Relaxed surfaces of CrSe4Ag2Mn (R3m)

Miller indices refer to the conventional cell with roughly a = 3.8 Å, c = 42.2 Å. A slab's termination, or an adsorbate's site, needn't be the most stable one. Unless it was free, the lattice is the bulk crystal's, which may come from another functional.

A (01-18) slab (16 Ag, 8 Cr, 8 Mn and 32 Se atoms, net moment 56 μB), relaxed in RPBE with the first 28 atoms held:
64
Lattice="7.6614 0 0 0 16.7953 0 0 0 25.7045" pbc="T T F"
Se 1.915 6.705 10.987
Se 5.746 6.705 10.987
Se 1.915 15.055 10.957
Se 5.746 15.055 10.957
Mn 0 4.865 11.148
Mn 3.831 4.865 11.148
Cr 0 13.275 11.155
Cr 3.831 13.275 11.155
Se 1.915 3.142 11.381
Se 5.746 3.142 11.381
Se 1.915 11.588 11.411
Se 5.746 11.588 11.411
Ag 0 15.994 12.84
Ag 3.831 15.994 12.84
Ag 0 7.636 12.865
Ag 3.831 7.636 12.865
Se 0 4.958 13.807
Se 3.831 4.958 13.807
Se 0 13.308 13.777
Se 3.831 13.308 13.777
Mn 1.915 3.118 13.968
Mn 5.746 3.118 13.968
Cr 1.915 11.528 13.975
Cr 5.746 11.528 13.975
Se 0 1.395 14.201
Se 3.831 1.395 14.201
Se 0 9.84 14.231
Se 3.831 9.84 14.231
Se 0.003 8.166 7.734
Se 3.831 8.35 7.85
Se 7.646 16.572 7.879
Se 3.822 16.665 7.936
Ag 0.025 2.317 8.229
Ag 7.658 10.673 8.295
Mn 1.984 6.666 8.413
Mn 5.68 6.671 8.415
Se 0.006 4.9 8.51
Se 3.833 4.959 8.531
Cr 1.965 15.007 8.505
Cr 5.682 14.997 8.502
Se 3.822 13.293 8.567
Se 7.656 13.265 8.559
Ag 5.444 1.036 9.803
Ag 2.409 1.134 9.782
Ag 2.323 9.458 9.869
Ag 5.315 9.467 9.868
Ag 7.008 6.73 15.624
Ag 0.038 15.48 15.638
Ag 4.084 6.922 15.656
Se 5.732 3.12 16.589
Se 1.91 3.171 16.648
Se 1.962 11.586 16.623
Se 5.731 11.596 16.622
Mn 3.903 1.361 16.739
Cr 0.01 9.878 16.704
Cr 3.855 9.858 16.699
Mn 7.614 1.439 16.81
Ag 1.813 5.723 17.034
Ag 2.207 14.141 17.006
Ag 5.504 14.148 16.994
Se 5.78 8.267 17.345
Se 1.936 8.287 17.353
Se 1.933 16.671 17.469
Se 5.766 16.634 17.612

A (01-18) slab (16 Ag, 8 Cr, 8 Mn and 32 Se atoms, net moment 56 μB), relaxed in RPBE with the first 34 atoms held:
64
Lattice="7.6614 0 0 0 16.7953 0 0 0 25.7045" pbc="T T F"
Se 0.003 8.166 6.484
Se 3.831 8.35 6.6
Se 7.646 16.572 6.629
Se 3.822 16.665 6.686
Ag 0.025 2.317 6.979
Ag 7.658 10.673 7.045
Mn 1.984 6.666 7.163
Mn 5.68 6.671 7.165
Se 0.006 4.9 7.26
Se 3.833 4.959 7.281
Se 3.822 13.293 7.317
Se 7.656 13.265 7.309
Cr 1.965 15.007 7.255
Cr 5.682 14.997 7.252
Ag 2.409 1.134 8.532
Ag 5.444 1.036 8.553
Ag 2.323 9.458 8.619
Ag 5.315 9.467 8.618
Se 1.915 6.705 9.737
Se 5.746 6.705 9.737
Se 1.915 15.055 9.707
Se 5.746 15.055 9.707
Mn 0 4.865 9.898
Mn 3.831 4.865 9.898
Cr 0 13.275 9.905
Cr 3.831 13.275 9.905
Se 1.915 3.142 10.131
Se 5.746 3.142 10.131
Se 1.915 11.588 10.161
Se 5.746 11.588 10.161
Ag 0 7.636 11.615
Ag 3.831 7.636 11.615
Ag 0 15.994 11.59
Ag 3.831 15.994 11.59
Se 3.839 13.347 12.538
Se 3.843 4.936 12.622
Se 7.634 4.889 12.616
Se 0.009 13.346 12.567
Cr 1.946 11.615 12.709
Cr 5.738 11.616 12.711
Se 0.008 1.41 12.836
Se 3.828 1.407 12.827
Mn 1.934 3.147 12.803
Mn 5.729 3.112 12.763
Se 0.011 9.921 12.869
Se 3.845 9.913 12.865
Ag 7.009 6.72 14.358
Ag 4.085 6.921 14.404
Ag 0.032 15.471 14.383
Se 5.728 3.087 15.335
Cr 3.864 9.861 15.349
Se 1.978 11.582 15.346
Se 5.733 11.597 15.345
Mn 3.906 1.325 15.4
Se 1.918 3.134 15.429
Cr 0.02 9.888 15.351
Mn 7.618 1.412 15.479
Ag 1.807 5.703 15.733
Ag 2.24 14.131 15.701
Ag 5.473 14.14 15.699
Se 1.942 8.281 15.993
Se 5.793 8.294 16.032
Se 1.941 16.65 16.152
Se 5.766 16.618 16.302

A (01-18) slab with H added as an adsorbate (16 Ag, 8 Cr, 1 H, 8 Mn and 32 Se atoms, net moment 57 μB), relaxed in RPBE with the first 34 atoms held:
65
Lattice="7.6614 0 0 0 16.7953 0 0 0 25.7045" pbc="T T F"
Se 5.766 16.634 6.843
Se 1.933 16.671 6.985
Se 1.936 8.287 7.102
Se 5.78 8.267 7.109
Ag 1.813 5.723 7.42
Ag 2.207 14.141 7.449
Ag 5.504 14.148 7.461
Mn 7.614 1.439 7.644
Mn 3.903 1.361 7.715
Se 1.91 3.171 7.806
Cr 0.01 9.878 7.751
Cr 3.855 9.858 7.756
Se 1.962 11.586 7.831
Se 5.731 11.596 7.833
Se 5.732 3.12 7.865
Ag 7.008 6.73 8.83
Ag 4.084 6.922 8.799
Ag 0.038 15.48 8.816
Se 0 9.84 10.224
Se 3.831 9.84 10.224
Se 0 1.395 10.253
Se 3.831 1.395 10.253
Mn 1.915 3.118 10.487
Mn 5.746 3.118 10.487
Cr 1.915 11.528 10.479
Cr 5.746 11.528 10.479
Se 0 4.958 10.647
Se 3.831 4.958 10.647
Se 0 13.308 10.677
Se 3.831 13.308 10.677
Ag 0 7.636 11.59
Ag 3.831 7.636 11.59
Ag 0 15.994 11.615
Ag 3.831 15.994 11.615
Se 5.763 3.143 13.072
Se 1.931 3.216 13.075
Se 1.906 11.542 13.065
Se 5.726 11.568 13.06
Mn 3.86 4.931 13.34
Cr -0.001 13.274 13.282
Cr 3.814 13.269 13.251
Mn 7.647 4.946 13.381
Se 5.752 6.765 13.437
Se 1.931 6.856 13.38
Se 1.902 15.055 13.408
Se 5.731 15.051 13.415
Ag 5.53 1.024 14.597
Ag 2.439 1.165 14.578
Ag 1.961 9.377 14.618
Ag 4.939 9.773 14.741
Se 3.8 13.366 15.848
Se 7.633 13.389 15.876
Cr 1.947 15.089 15.872
Cr 5.654 15.072 15.882
Se 3.773 4.877 16.031
Se 0.087 5.033 15.991
Mn 2.043 6.721 16.032
Mn 6.132 7.104 15.959
Ag 0.069 2.423 16.109
H 3.017 3.597 16.182
Ag 0.073 10.868 16.28
Se 3.8 16.734 16.455
Se 7.62 16.676 16.472
Se 3.998 8.273 16.619
Se 0.38 8.423 16.932

A (01-18) slab with H added as an adsorbate (16 Ag, 8 Cr, 1 H, 8 Mn and 32 Se atoms, net moment 55 μB), relaxed in RPBE with the first 34 atoms held:
65
Lattice="7.6614 0 0 0 16.7953 0 0 0 25.7045" pbc="T T F"
Se 5.766 16.634 6.843
Se 1.933 16.671 6.985
Se 1.936 8.287 7.102
Se 5.78 8.267 7.109
Ag 1.813 5.723 7.42
Ag 2.207 14.141 7.449
Ag 5.504 14.148 7.461
Mn 7.614 1.439 7.644
Mn 3.903 1.361 7.715
Se 1.91 3.171 7.806
Cr 0.01 9.878 7.751
Cr 3.855 9.858 7.756
Se 1.962 11.586 7.831
Se 5.731 11.596 7.833
Se 5.732 3.12 7.865
Ag 7.008 6.73 8.83
Ag 4.084 6.922 8.799
Ag 0.038 15.48 8.816
Se 0 9.84 10.224
Se 3.831 9.84 10.224
Se 0 1.395 10.253
Se 3.831 1.395 10.253
Mn 1.915 3.118 10.487
Mn 5.746 3.118 10.487
Cr 1.915 11.528 10.479
Cr 5.746 11.528 10.479
Se 0 4.958 10.647
Se 3.831 4.958 10.647
Se 0 13.308 10.677
Se 3.831 13.308 10.677
Ag 0 7.636 11.59
Ag 3.831 7.636 11.59
Ag 0 15.994 11.615
Ag 3.831 15.994 11.615
Se 5.741 3.194 13.083
Se 1.97 3.262 13.096
Se 1.905 11.529 13.06
Se 5.72 11.546 13.057
Mn 3.855 5.021 13.31
Cr 3.804 13.252 13.251
Cr 7.658 13.256 13.281
Mn 7.65 4.96 13.362
Se 1.899 6.843 13.404
Se 5.743 6.844 13.378
Se 1.897 15.035 13.404
Se 5.73 15.034 13.411
Ag 5.662 1.023 14.614
Ag 2.143 9.398 14.618
Ag 5.155 9.539 14.637
Ag 2.662 1.374 14.691
Se 3.791 13.338 15.84
Se 0.023 5.001 15.939
Se 3.844 5.055 15.856
Se 7.624 13.326 15.875
Cr 5.653 15.036 15.874
Cr 1.936 15.057 15.858
Mn 5.697 6.766 15.986
Mn 1.979 6.728 16.061
Ag 7.602 10.75 16.141
Ag 0.116 2.403 16.172
Se 7.607 16.642 16.47
Se 3.789 16.684 16.457
Se 3.823 8.37 16.635
Se 0.014 8.251 16.704
H 2.046 6.337 17.575

A (01-18) slab with CO added as an adsorbate (16 Ag, 1 C, 8 Cr, 8 Mn, 1 O and 32 Se atoms, net moment 56 μB), relaxed in RPBE with the first 34 atoms held:
66
Lattice="7.6614 0 0 0 16.7953 0 0 0 25.7045" pbc="T T F"
Se 5.766 16.634 6.843
Se 1.933 16.671 6.985
Se 1.936 8.287 7.102
Se 5.78 8.267 7.109
Ag 1.813 5.723 7.42
Ag 2.207 14.141 7.449
Ag 5.504 14.148 7.461
Mn 7.614 1.439 7.644
Mn 3.903 1.361 7.715
Se 1.91 3.171 7.806
Cr 0.01 9.878 7.751
Cr 3.855 9.858 7.756
Se 1.962 11.586 7.831
Se 5.731 11.596 7.833
Se 5.732 3.12 7.865
Ag 7.008 6.73 8.83
Ag 4.084 6.922 8.799
Ag 0.038 15.48 8.816
Se 0 9.84 10.224
Se 3.831 9.84 10.224
Se 0 1.395 10.253
Se 3.831 1.395 10.253
Mn 1.915 3.118 10.487
Mn 5.746 3.118 10.487
Cr 1.915 11.528 10.479
Cr 5.746 11.528 10.479
Se 0 4.958 10.647
Se 3.831 4.958 10.647
Se 0 13.308 10.677
Se 3.831 13.308 10.677
Ag 0 7.636 11.59
Ag 3.831 7.636 11.59
Ag 0 15.994 11.615
Ag 3.831 15.994 11.615
Se 5.742 3.151 13.07
Se 1.966 3.262 13.095
Se 1.905 11.542 13.058
Se 5.721 11.554 13.058
Mn 3.87 5.001 13.319
Cr 3.806 13.262 13.25
Cr 7.654 13.265 13.272
Mn 7.633 4.946 13.373
Se 5.747 6.83 13.386
Se 1.9 6.871 13.362
Se 1.9 15.04 13.395
Se 5.731 15.051 13.445
Ag 5.677 0.946 14.575
Ag 2.67 1.333 14.637
Ag 2.179 9.411 14.594
Ag 5.185 9.549 14.652
Se 3.765 13.313 15.836
Cr 1.941 15.058 15.845
Se 3.848 5.055 15.887
Se 7.655 13.307 15.854
Se 0.029 5.003 15.972
Mn 1.988 6.745 15.991
Mn 5.706 6.761 16.007
Cr 5.658 14.998 16.007
Ag 0.1 2.407 16.113
Ag 7.634 10.733 16.163
Se 3.767 16.694 16.47
Se 7.658 16.655 16.464
Se 3.845 8.38 16.644
Se 0.031 8.241 16.733
C 5.658 14.697 17.992
O 5.659 14.503 19.123

A (01-18) slab with CO added as an adsorbate (16 Ag, 1 C, 8 Cr, 8 Mn, 1 O and 32 Se atoms, net moment 56 μB), relaxed in RPBE with the first 34 atoms held:
66
Lattice="7.6614 0 0 0 16.7953 0 0 0 25.7045" pbc="T T F"
Se 0.003 8.166 6.484
Se 3.831 8.35 6.6
Se 7.646 16.572 6.629
Se 3.822 16.665 6.686
Ag 0.025 2.317 6.979
Ag 7.658 10.673 7.045
Mn 1.984 6.666 7.163
Mn 5.68 6.671 7.165
Se 0.006 4.9 7.26
Se 3.833 4.959 7.281
Se 3.822 13.293 7.317
Se 7.656 13.265 7.309
Cr 1.965 15.007 7.255
Cr 5.682 14.997 7.252
Ag 2.409 1.134 8.532
Ag 5.444 1.036 8.553
Ag 2.323 9.458 8.619
Ag 5.315 9.467 8.618
Se 1.915 6.705 9.737
Se 5.746 6.705 9.737
Se 1.915 15.055 9.707
Se 5.746 15.055 9.707
Mn 0 4.865 9.898
Mn 3.831 4.865 9.898
Cr 0 13.275 9.905
Cr 3.831 13.275 9.905
Se 1.915 3.142 10.131
Se 5.746 3.142 10.131
Se 1.915 11.588 10.161
Se 5.746 11.588 10.161
Ag 0 7.636 11.615
Ag 3.831 7.636 11.615
Ag 0 15.994 11.59
Ag 3.831 15.994 11.59
Se 3.843 13.339 12.538
Se 3.842 4.926 12.626
Se 7.629 4.881 12.625
Se 0.014 13.337 12.568
Cr 1.947 11.605 12.707
Cr 5.747 11.607 12.707
Se 0.004 1.402 12.848
Se 3.826 1.402 12.838
Mn 1.93 3.142 12.817
Mn 5.727 3.106 12.774
Se 3.851 9.907 12.867
Se 0.017 9.889 12.953
Ag 7.029 6.742 14.352
Ag 4.093 6.908 14.388
Ag 0.045 15.463 14.387
Se 5.729 3.084 15.349
Cr 3.876 9.847 15.347
Se 2.012 11.593 15.329
Se 5.719 11.608 15.323
Mn 3.905 1.323 15.412
Mn 7.616 1.407 15.493
Se 1.916 3.123 15.452
Cr 0.029 9.917 15.501
Ag 1.814 5.689 15.734
Ag 2.246 14.134 15.743
Ag 5.483 14.145 15.733
Se 1.995 8.26 16.029
Se 5.771 8.26 16.056
Se 1.938 16.649 16.172
Se 5.766 16.619 16.321
C 0.046 10.229 17.501
O 0.05 10.436 18.629

A (01-18) slab (16 Ag, 8 Cr, 8 Mn and 32 Se atoms, net moment 56 μB), relaxed in RPBE with the first 34 atoms held:
64
Lattice="7.6614 0 0 0 16.7953 0 0 0 25.7045" pbc="T T F"
Se 5.766 16.634 6.843
Se 1.933 16.671 6.985
Se 1.936 8.287 7.102
Se 5.78 8.267 7.109
Ag 1.813 5.723 7.42
Ag 2.207 14.141 7.449
Ag 5.504 14.148 7.461
Mn 7.614 1.439 7.644
Mn 3.903 1.361 7.715
Se 1.91 3.171 7.806
Cr 0.01 9.878 7.751
Cr 3.855 9.858 7.756
Se 1.962 11.586 7.831
Se 5.731 11.596 7.833
Se 5.732 3.12 7.865
Ag 7.008 6.73 8.83
Ag 4.084 6.922 8.799
Ag 0.038 15.48 8.816
Se 0 9.84 10.224
Se 3.831 9.84 10.224
Se 0 1.395 10.253
Se 3.831 1.395 10.253
Mn 1.915 3.118 10.487
Mn 5.746 3.118 10.487
Cr 1.915 11.528 10.479
Cr 5.746 11.528 10.479
Se 0 4.958 10.647
Se 3.831 4.958 10.647
Se 0 13.308 10.677
Se 3.831 13.308 10.677
Ag 0 7.636 11.59
Ag 3.831 7.636 11.59
Ag 0 15.994 11.615
Ag 3.831 15.994 11.615
Se 5.747 3.165 13.072
Se 1.971 3.264 13.102
Se 1.905 11.532 13.058
Se 5.719 11.542 13.058
Mn 3.869 5.003 13.318
Cr 3.803 13.25 13.25
Cr 7.659 13.253 13.28
Mn 7.642 4.948 13.375
Se 5.747 6.828 13.388
Se 1.899 6.867 13.364
Se 1.897 15.033 13.405
Se 5.73 15.029 13.412
Ag 5.666 0.991 14.592
Ag 2.153 9.404 14.61
Ag 2.669 1.375 14.695
Ag 5.159 9.545 14.653
Se 3.79 13.327 15.841
Se 3.849 5.05 15.885
Se 7.625 13.315 15.873
Cr 1.936 15.048 15.859
Cr 5.652 15.025 15.875
Se 0.031 4.988 15.975
Mn 1.988 6.737 15.997
Mn 5.711 6.754 16.009
Ag 0.098 2.387 16.161
Ag 7.614 10.738 16.152
Se 7.606 16.628 16.472
Se 3.788 16.675 16.457
Se 0.035 8.242 16.725
Se 3.847 8.369 16.651
